Relaxed structures from a DFT study of a free-standing 0.72 nm thick (010) film of PtSi (Pnma); 4 atomic layers

They can include metastable forms, forms that only their symmetry keeps from distorting, and reference structures, such as a clean host or a free molecule. Many lattices were held, and may come from another functional.

A film (8 Pt and 8 Si atoms), relaxed in PBEsol:
16
Lattice="5.6158 0 0 0 5.953 0 0 0 20.4" pbc="T T F"
Si 4.611 3.343 7.55
Si 1.803 5.587 7.55
Pt 5.56 1.177 7.731
Pt 2.752 1.799 7.731
Si 3.852 0.478 9.326
Si 1.044 2.498 9.326
Pt 2.811 4.166 9.267
Pt 0.003 4.763 9.267
Pt 5.612 1.19 11.133
Pt 2.804 1.787 11.133
Si 4.572 3.455 11.074
Si 1.764 5.474 11.074
Pt 2.863 4.154 12.669
Pt 0.056 4.776 12.669
Si 3.813 0.366 12.85
Si 1.005 2.61 12.85

A film (8 Pt and 8 Si atoms), relaxed in r2SCAN:
16
Lattice="5.6158 0 0 0 5.953 0 0 0 20.4" pbc="T T F"
Si 4.603 3.343 7.519
Si 1.795 5.586 7.519
Pt 5.558 1.182 7.704
Pt 2.75 1.795 7.704
Si 3.845 0.484 9.308
Si 1.037 2.492 9.308
Pt 2.78 4.178 9.261
Pt 5.588 4.751 9.261
Pt 0.028 1.201 11.139
Pt 2.836 1.775 11.139
Si 4.579 3.461 11.092
Si 1.771 5.469 11.092
Pt 2.866 4.158 12.696
Pt 0.058 4.771 12.696
Si 3.82 0.367 12.881
Si 1.013 2.61 12.881
